Relaxed structures from a DFT study of Al on Si's site at the 30° Shockley partial in Si (Fd-3m)

They can include metastable forms and reference structures, such as a clean host or a free molecule. Learned potentials proposed many of the starting structures, and made any amorphous part.

The defect in the dipole's cell (AlSi575), relaxed in r2SCAN:
576
Lattice="20.5541 -18.8822 0.9265 19.5229 18.8822 -0.7957 0 0 15.3992" pbc="T T T"
Si 11.995 9.017 -0.313
Si 27.567 9.824 -0.267
Si 16.498 5.889 -0.152
Si 25.382 6.671 -0.178
Si 25.361 9.02 -0.188
Si 14.232 9.809 -0.2
Si 14.255 12.178 -0.182
Si 16.55 3.532 -0.086
Si 23.227 3.529 -0.076
Si 23.172 5.882 -0.128
Si 18.724 6.667 -0.125
Si 18.705 9.025 -0.14
Si 20.929 9.806 -0.137
Si 20.938 12.163 -0.107
Si 23.157 12.949 -0.135
Si 16.5 12.95 -0.114
Si 23.194 15.306 -0.067
Si 21.019 2.74 -0.049
Si 16.578 15.31 -0.029
Si 18.813 16.105 -0.011
Si 12.378 -0.411 0.139
Si 18.915 -0.398 0.08
Si 14.55 0.388 0.067
Si 21.12 0.386 0.058
Si 12.421 -2.779 0.264
Si 25.742 -2.75 0.252
Si 28.092 -6.655 0.398
Si 10.288 -6.035 0.434
Si 10.283 -3.727 0.434
Si 30.32 -3.435 0.447
Si 30.328 -5.831 0.497
Si 8.047 -6.727 0.553
Si 5.877 -2.773 0.668
Si 32.6 -2.719 0.826
Si 5.952 -0.392 0.846
Si 3.788 0.411 0.94
Si 39.556 -0.408 1.07
Si 37.365 0.398 1.125
Si 4.064 2.765 1.163
Si 6.332 3.532 1.242
Si 32.825 -0.377 1.282
Si 6.377 5.897 1.319
Si 33.116 3.61 1.438
Si 33.134 5.948 1.484
Si 8.626 6.65 1.518
Si 28.701 6.716 1.608
Si 28.688 9.054 1.63
Si 10.877 9.842 1.579
Si 9.185 -0.624 1.714
Si 10.949 2.693 1.68
Si 30.907 2.872 1.651
Si 13.136 5.875 1.683
Si 26.503 5.901 1.737
Si 15.355 9.03 1.738
Si 24.252 9.801 1.746
Si 24.35 2.744 1.849
Si 13.174 3.513 1.763
Si 26.547 3.549 1.788
Si 19.841 5.881 1.808
Si 15.366 6.667 1.759
Si 22.059 6.663 1.797
Si 22.037 9.017 1.785
Si 17.588 9.808 1.784
Si 24.253 12.15 1.772
Si 17.605 12.168 1.814
Si 19.835 12.952 1.828
Si 28.833 -0.38 1.934
Si 24.48 0.389 1.933
Si 17.678 2.744 1.861
Si 19.896 3.526 1.865
Si 19.895 15.31 1.906
Si 22.117 16.107 1.884
Si 15.595 -0.401 2.04
Si 22.274 -0.4 1.974
Si 11.245 0.368 2.036
Si 17.801 0.391 2.002
Si 17.967 -16.115 2.101
Si 20.191 -15.319 2.08
Si 20.172 -3.535 2.115
Si 15.723 -2.755 2.126
Si 22.387 -2.753 2.121
Si 20.242 -12.961 2.154
Si 15.822 -12.158 2.207
Si 22.471 -12.177 2.169
Si 15.822 -9.808 2.232
Si 22.489 -9.817 2.198
Si 18.038 -9.026 2.195
Si 24.721 -9.038 2.244
Si 18.016 -6.673 2.181
Si 24.712 -6.675 2.221
Si 13.57 -5.906 2.243
Si 20.233 -5.89 2.17
Si 13.525 -3.553 2.191
Si 26.904 -3.524 2.213
Si 11.388 -9.066 2.349
Si 26.944 -5.888 2.298
Si 9.17 -2.884 2.325
Si 29.133 -2.707 2.306
Si 30.893 0.612 2.262
Si 29.201 -9.849 2.401
Si 11.375 -6.728 2.37
Si 31.448 -6.656 2.459
Si 6.942 -5.957 2.497
Si 6.962 -3.618 2.543
Si 33.698 -5.904 2.662
Si 33.742 -3.537 2.739
Si 7.256 0.367 2.695
Si 36.013 -2.776 2.819
Si 2.719 -0.406 2.859
Si 0.528 0.4 2.914
Si 36.29 -0.42 3.041
Si 34.123 0.38 3.135
Si 7.477 2.708 3.15
Si 34.199 2.761 3.313
Si 32.028 6.716 3.427
Si 9.747 3.434 3.536
Si 29.794 3.715 3.543
Si 9.752 5.826 3.477
Si 29.788 6.024 3.544
Si 11.99 9.032 3.533
Si 11.988 6.65 3.579
Si 27.582 9.81 3.583
Si 14.318 2.732 3.727
Si 27.653 2.769 3.71
Si 16.493 5.884 3.699
Si 23.181 5.883 3.719
Si 18.72 6.664 3.726
Si 25.39 6.68 3.667
Si 18.705 9.022 3.71
Si 25.366 9.028 3.661
Si 14.229 9.815 3.651
Si 20.929 9.806 3.713
Si 14.248 12.186 3.677
Si 20.945 12.164 3.741
Si 16.492 12.954 3.741
Si 23.167 12.95 3.713
Si 27.7 0.4 3.831
Si 21.025 2.743 3.798
Si 16.543 3.525 3.766
Si 23.233 3.528 3.772
Si 16.546 15.315 3.822
Si 23.222 15.309 3.778
Si 18.787 16.106 3.84
Si 18.954 -0.395 3.917
Si 25.526 -0.399 3.907
Si 14.439 0.383 3.948
Si 21.159 0.389 3.895
Si 21.277 -16.114 3.999
Si 16.882 -15.316 4.048
Si 23.518 -15.32 4.022
Si 19.048 -2.75 4.026
Si 12.225 -0.429 4.046
Si 16.918 -12.958 4.115
Si 23.577 -12.96 4.097
Si 19.137 -12.172 4.087
Si 19.147 -9.815 4.116
Si 21.37 -9.033 4.12
Si 21.352 -6.675 4.104
Si 16.902 -5.893 4.106
Si 23.578 -5.897 4.131
Si 16.843 -3.54 4.052
Si 23.524 -3.54 4.063
Si 12.414 -2.775 4.122
Si 25.746 -2.747 4.102
Si 25.819 -12.185 4.161
Si 12.508 -9.834 4.246
Si 25.845 -9.817 4.183
Si 14.713 -9.03 4.166
Si 14.692 -6.68 4.156
Si 28.086 -9.037 4.3
Si 28.093 -6.656 4.251
Si 10.244 -5.915 4.291
Si 10.224 -3.554 4.298
Si 30.343 -3.45 4.284
Si 8.045 -6.726 4.405
Si 30.333 -5.839 4.351
Si 5.922 -2.792 4.51
Si 6.134 -0.429 4.633
Si 32.629 -2.738 4.665
Si 3.926 0.393 4.744
Si 30.934 0.609 4.719
Si 32.986 -0.407 5.034
Si 39.492 -0.408 4.958
Si 37.297 0.395 5.027
Si 4.085 2.757 5.003
Si 6.347 3.522 5.076
Si 6.386 5.89 5.16
Si 33.133 3.61 5.258
Si 33.14 5.948 5.328
Si 30.932 2.861 5.375
Si 8.631 6.648 5.364
Si 10.875 9.845 5.432
Si 10.921 2.68 5.544
Si 13.127 5.863 5.53
Si 28.698 6.72 5.507
Si 28.688 9.057 5.504
Si 13.159 3.497 5.614
Si 26.539 3.555 5.63
Si 26.497 5.906 5.588
Si 15.359 6.661 5.608
Si 22.061 6.663 5.644
Si 15.353 9.025 5.585
Si 22.036 9.016 5.634
Si 17.587 9.804 5.631
Si 24.251 9.798 5.598
Si 24.249 12.146 5.627
Si 28.983 -0.359 5.686
Si 17.683 2.745 5.708
Si 24.344 2.746 5.705
Si 19.9 3.527 5.713
Si 19.844 5.882 5.656
Si 17.609 12.164 5.659
Si 19.839 12.951 5.673
Si 19.902 15.309 5.74
Si 22.127 16.108 5.719
Si 15.632 -0.402 5.846
Si 17.828 0.392 5.823
Si 24.442 0.391 5.827
Si 20.181 -15.318 5.937
Si 22.245 -0.401 5.851
Si 17.954 -16.118 5.96
Si 20.237 -12.96 6.007
Si 22.466 -12.173 6.022
Si 22.489 -9.812 6.049
Si 18.039 -9.026 6.046
Si 18.014 -6.673 6.034
Si 20.231 -5.891 6.023
Si 13.532 -3.556 6.041
Si 20.168 -3.536 5.961
Si 15.729 -2.755 5.971
Si 22.382 -2.755 5.964
Si 11.089 0.348 5.986
Si 15.826 -12.156 6.053
Si 15.823 -9.807 6.082
Si 24.723 -9.032 6.097
Si 24.718 -6.667 6.072
Si 13.575 -5.909 6.086
Si 26.952 -5.877 6.148
Si 26.918 -3.508 6.061
Si 29.16 -2.693 6.127
Si 11.387 -9.067 6.174
Si 11.378 -6.73 6.172
Si 29.202 -9.85 6.252
Si 31.44 -6.652 6.325
Si 9.144 -2.874 6.304
Si 6.936 -5.959 6.352
Si 6.944 -3.622 6.423
Si 33.688 -5.897 6.525
Si 33.725 -3.528 6.618
Si 7.091 0.395 6.648
Si 35.991 -2.767 6.681
Si 2.78 -0.405 6.654
Si 0.586 0.399 6.722
Si 36.151 -0.402 6.938
Si 9.141 -0.621 6.959
Si 7.448 2.724 7.02
Si 33.94 0.416 7.052
Si 34.157 2.779 7.171
Si 9.745 5.829 7.33
Si 32.03 6.717 7.273
Si 9.732 3.442 7.392
Si 29.853 3.542 7.382
Si 29.832 5.903 7.387
Si 11.986 6.641 7.424
Si 11.995 9.016 7.375
Si 27.567 9.824 7.434
Si 27.654 2.779 7.544
Si 16.498 5.889 7.548
Si 25.383 6.671 7.522
Si 25.362 9.02 7.513
Si 14.23 9.811 7.498
Si 14.252 12.181 7.527
Si 27.84 0.44 7.616
Si 14.33 2.735 7.573
Si 16.55 3.532 7.614
Si 23.228 3.529 7.625
Si 23.172 5.883 7.572
Si 18.724 6.667 7.575
Si 18.705 9.025 7.561
Si 20.929 9.806 7.563
Si 20.938 12.163 7.593
Si 23.157 12.949 7.565
Si 16.498 12.952 7.584
Si 23.194 15.306 7.632
Si 25.633 -0.395 7.723
Si 21.019 2.74 7.651
Si 16.573 15.312 7.655
Si 18.81 16.105 7.677
Si 21.29 -16.115 7.841
Si 12.378 -0.411 7.839
Si 18.915 -0.398 7.78
Si 14.551 0.388 7.767
Si 21.12 0.386 7.759
Si 16.859 -15.32 7.902
Si 23.529 -15.322 7.861
Si 23.583 -12.962 7.941
Si 19.131 -12.175 7.939
Si 16.84 -3.537 7.904
Si 23.519 -3.534 7.902
Si 19.048 -2.751 7.879
Si 25.738 -2.748 7.94
Si 16.909 -12.961 7.966
Si 25.825 -12.191 8.006
Si 19.146 -9.816 7.966
Si 25.847 -9.821 8.031
Si 14.708 -9.033 8.017
Si 21.37 -9.032 7.97
Si 14.683 -6.683 8.009
Si 21.357 -6.674 7.953
Si 16.894 -5.892 7.958
Si 23.583 -5.893 7.981
Si 12.421 -2.779 7.965
Si 12.494 -9.819 8.095
Si 28.09 -6.655 8.105
Si 10.288 -6.035 8.134
Si 10.283 -3.726 8.135
Si 30.309 -3.43 8.138
Si 28.085 -9.037 8.15
Si 30.324 -5.828 8.216
Si 8.048 -6.727 8.253
Si 5.878 -2.773 8.368
Si 32.592 -2.722 8.548
Si 5.953 -0.392 8.545
Si 3.787 0.41 8.639
Si 39.554 -0.409 8.765
Si 37.362 0.396 8.823
Si 4.064 2.764 8.863
Si 6.332 3.53 8.941
Si 32.819 -0.38 8.993
Si 6.377 5.894 9.019
Si 33.113 3.61 9.135
Si 33.133 5.948 9.181
Si 8.625 6.649 9.217
Si 28.702 6.715 9.309
Si 28.688 9.054 9.33
Si 10.883 9.828 9.268
Si 9.185 -0.624 9.415
Si 10.949 2.694 9.379
Si 30.907 2.865 9.355
Si 13.135 5.878 9.379
Si 26.505 5.896 9.435
Si 15.354 9.031 9.437
Si 24.252 9.799 9.447
Si 24.351 2.744 9.549
Si 13.173 3.515 9.461
Si 26.55 3.543 9.486
Si 19.841 5.881 9.508
Si 15.366 6.668 9.458
Si 22.059 6.663 9.498
Si 22.036 9.017 9.485
Si 17.587 9.81 9.482
Si 24.253 12.149 9.472
Si 17.604 12.17 9.513
Si 19.834 12.953 9.526
Si 28.812 -0.36 9.609
Si 24.482 0.389 9.635
Si 17.679 2.744 9.561
Si 19.897 3.525 9.566
Si 19.889 15.311 9.601
Si 22.113 16.107 9.58
Si 15.596 -0.4 9.74
Si 22.276 -0.4 9.674
Si 11.245 0.368 9.736
Si 17.802 0.391 9.702
Si 17.965 -16.116 9.799
Si 20.19 -15.32 9.779
Si 20.179 -3.534 9.812
Si 15.725 -2.755 9.828
Si 22.397 -2.754 9.816
Si 20.241 -12.962 9.853
Si 15.822 -12.158 9.907
Si 22.47 -12.178 9.868
Si 15.823 -9.808 9.931
Si 22.488 -9.817 9.897
Si 18.039 -9.026 9.894
Si 24.72 -9.038 9.945
Si 18.017 -6.672 9.88
Si 24.716 -6.674 9.922
Si 13.57 -5.906 9.943
Si 20.235 -5.89 9.87
Si 13.526 -3.553 9.892
Si 26.89 -3.515 9.891
Si 11.388 -9.066 10.049
Si 26.947 -5.883 10.005
Si 9.169 -2.884 10.026
Si 29.084 -2.665 9.96
Si 30.883 0.605 9.969
Si 29.201 -9.852 10.103
Si 11.375 -6.728 10.07
Si 31.447 -6.681 10.169
Si 6.942 -5.957 10.197
Si 6.961 -3.618 10.243
Si 33.691 -5.899 10.369
Si 7.256 0.367 10.395
Si 33.761 -3.53 10.459
Si 36.026 -2.778 10.507
Si 2.717 -0.406 10.557
Si 0.525 0.397 10.612
Si 36.292 -0.421 10.739
Si 34.13 0.394 10.833
Si 7.477 2.707 10.85
Si 34.203 2.77 11.009
Si 32.028 6.715 11.126
Si 9.747 3.434 11.235
Si 29.794 3.712 11.245
Si 9.752 5.826 11.177
Si 29.789 6.021 11.244
Si 11.99 9.029 11.233
Si 11.988 6.649 11.278
Si 27.582 9.809 11.283
Si 14.317 2.735 11.427
Si 27.654 2.765 11.413
Si 16.493 5.884 11.399
Si 23.182 5.882 11.42
Si 18.719 6.665 11.425
Si 25.393 6.674 11.368
Si 18.704 9.024 11.409
Si 25.367 9.025 11.361
Si 14.228 9.815 11.351
Si 20.928 9.807 11.412
Si 14.248 12.185 11.377
Si 20.943 12.165 11.44
Si 16.491 12.955 11.44
Si 23.166 12.951 11.413
Si 27.706 0.398 11.535
Si 21.027 2.742 11.499
Si 16.543 3.526 11.466
Si 23.236 3.527 11.472
Si 16.549 15.317 11.521
Si 23.216 15.309 11.477
Si 18.788 16.105 11.539
Si 18.957 -0.396 11.618
Si 25.531 -0.4 11.608
Si 14.438 0.385 11.648
Si 21.162 0.388 11.596
Si 21.274 -16.117 11.698
Si 16.885 -15.311 11.746
Si 23.515 -15.325 11.721
Si 19.056 -2.75 11.726
Si 12.225 -0.429 11.746
Si 16.92 -12.956 11.814
Si 23.573 -12.966 11.797
Si 19.139 -12.17 11.787
Si 19.148 -9.813 11.816
Si 21.371 -9.032 11.819
Si 21.355 -6.674 11.804
Si 16.904 -5.893 11.806
Si 23.581 -5.896 11.832
Si 16.848 -3.539 11.752
Si 23.531 -3.538 11.764
Si 12.414 -2.775 11.822
Si 25.753 -2.748 11.801
Si 25.812 -12.194 11.861
Si 12.509 -9.835 11.945
Si 25.838 -9.831 11.882
Si 14.714 -9.03 11.866
Si 14.693 -6.68 11.856
Si 28.071 -9.051 11.999
Si 28.1 -6.68 11.951
Si 10.244 -5.915 11.991
Si 10.224 -3.554 11.998
Al 30.359 -3.436 11.961
Si 8.045 -6.726 12.104
Si 30.332 -5.888 12.055
Si 5.918 -2.791 12.21
Si 6.132 -0.43 12.333
Si 32.687 -2.709 12.394
Si 3.924 0.392 12.443
Si 30.943 0.591 12.428
Si 33.017 -0.39 12.739
Si 39.493 -0.409 12.657
Si 37.298 0.394 12.725
Si 4.083 2.756 12.702
Si 6.345 3.52 12.776
Si 6.385 5.888 12.86
Si 33.132 3.609 12.957
Si 33.14 5.946 13.027
Si 30.933 2.85 13.073
Si 8.63 6.646 13.064
Si 10.881 9.831 13.142
Si 10.921 2.681 13.244
Si 13.126 5.867 13.233
Si 28.698 6.719 13.206
Si 28.688 9.056 13.203
Si 13.158 3.5 13.315
Si 26.543 3.548 13.336
Si 26.499 5.9 13.291
Si 15.359 6.661 13.308
Si 22.061 6.663 13.343
Si 15.353 9.025 13.284
Si 22.036 9.016 13.333
Si 17.587 9.805 13.331
Si 24.251 9.797 13.296
Si 24.248 12.146 13.326
Si 28.983 -0.37 13.398
Si 17.684 2.745 13.407
Si 24.346 2.744 13.407
Si 19.9 3.527 13.412
Si 19.844 5.882 13.355
Si 17.609 12.165 13.358
Si 19.839 12.951 13.373
Si 19.897 15.31 13.444
Si 22.123 16.108 13.42
Si 15.632 -0.401 13.545
Si 17.828 0.392 13.523
Si 24.448 0.389 13.529
Si 20.181 -15.319 13.636
Si 22.25 -0.402 13.553
Si 17.954 -16.117 13.659
Si 20.237 -12.96 13.706
Si 22.466 -12.173 13.721
Si 22.489 -9.813 13.749
Si 18.039 -9.026 13.745
Si 18.015 -6.672 13.734
Si 20.233 -5.891 13.722
Si 13.533 -3.556 13.739
Si 20.175 -3.535 13.664
Si 15.73 -2.755 13.669
Si 22.391 -2.755 13.669
Si 11.088 0.349 13.686
Si 15.826 -12.156 13.752
Si 15.824 -9.807 13.781
Si 24.721 -9.033 13.795
Si 24.722 -6.667 13.771
Si 13.576 -5.909 13.785
Si 26.956 -5.875 13.84
Si 26.914 -3.503 13.774
Si 29.202 -9.854 13.949
Si 11.388 -9.068 13.874
Si 11.378 -6.731 13.871
Si 29.129 -2.686 13.876
Si 31.444 -6.678 14.013
Si 9.143 -2.874 14.003
Si 6.935 -5.959 14.051
Si 6.942 -3.622 14.122
Si 33.686 -5.896 14.221
Si 33.764 -3.525 14.314
Si 7.09 0.395 14.348
Si 36.015 -2.77 14.397
Si 2.779 -0.405 14.355
Si 0.585 0.399 14.422
Si 36.16 -0.402 14.641
Si 9.141 -0.621 14.658
Si 7.448 2.724 14.72
Si 33.957 0.434 14.751
Si 34.165 2.791 14.873
Si 9.745 5.829 15.031
Si 32.031 6.715 14.973
Si 9.731 3.442 15.092
Si 29.852 3.541 15.077
Si 29.832 5.902 15.086
Si 11.986 6.641 15.133
Si 27.852 0.428 15.326
Si 14.33 2.736 15.273
Si 27.657 2.771 15.259
Si 25.641 -0.397 15.427
Si 21.29 -16.115 15.541
Si 16.865 -15.314 15.602
Si 23.529 -15.323 15.561
Si 23.583 -12.963 15.64
Si 19.133 -12.172 15.639
Si 16.84 -3.538 15.603
Si 23.521 -3.533 15.618
Si 19.048 -2.752 15.577
Si 16.912 -12.957 15.666
Si 25.825 -12.191 15.705
Si 19.147 -9.815 15.666
Si 25.847 -9.821 15.729
Si 14.708 -9.034 15.716
Si 21.371 -9.031 15.67
Si 14.683 -6.683 15.709
Si 21.357 -6.673 15.653
Si 16.894 -5.892 15.657
Si 23.583 -5.892 15.679
Si 12.494 -9.821 15.795
Si 28.086 -9.037 15.846
